Relaxed crystal structures

ZrNbCo4 (F-43m), relaxed in PBEsol:
{"group": "F-43m", "cell": {"a": 6.725}, "sites": [["Zr", "4a", 0, 0, 0], ["Nb", "4c", 0.25, 0.25, 0.25], ["Co", "16e", 0.6252, 0.6252, 0.6252]]}

ScZr2NbCo2 (Fmm2), relaxed in PBEsol:
{"group": "Fmm2", "cell": {"a": 5.318, "b": 8.773, "c": 8.686}, "sites": [["Nb", "4a", 0, 0, 0.173], ["Sc", "4a", 0, 0, 0.8306], ["Zr", "8c", 0, 0.3322, -0.0098], ["Co", "8b", 0.25, 0.25, 0.2353]]}

TiNbCo2Sn2 (P-4m2), relaxed in PBEsol:
{"group": "P-4m2", "cell": {"a": 4.16, "c": 5.896}, "sites": [["Nb", "1a", 0, 0, 0], ["Ti", "1c", 0.5, 0.5, 0.5], ["Sn", "1b", 0.5, 0.5, 0], ["Sn", "1d", 0, 0, 0.5], ["Co", "2g", 0, 0.5, 0.2466]]}

ZrNbCo2Sn2 (P-4m2), relaxed in PBEsol:
{"group": "P-4m2", "cell": {"a": 4.232, "c": 5.982}, "sites": [["Nb", "1a", 0, 0, 0], ["Zr", "1c", 0.5, 0.5, 0.5], ["Sn", "1b", 0.5, 0.5, 0], ["Sn", "1d", 0, 0, 0.5], ["Co", "2g", 0, 0.5, 0.2367]]}

ScNbCo4 (F-43m), relaxed in PBEsol:
{"group": "F-43m", "cell": {"a": 6.686}, "sites": [["Sc", "4a", 0, 0, 0], ["Nb", "4c", 0.25, 0.25, 0.25], ["Co", "16e", 0.6257, 0.6257, 0.6257]]}
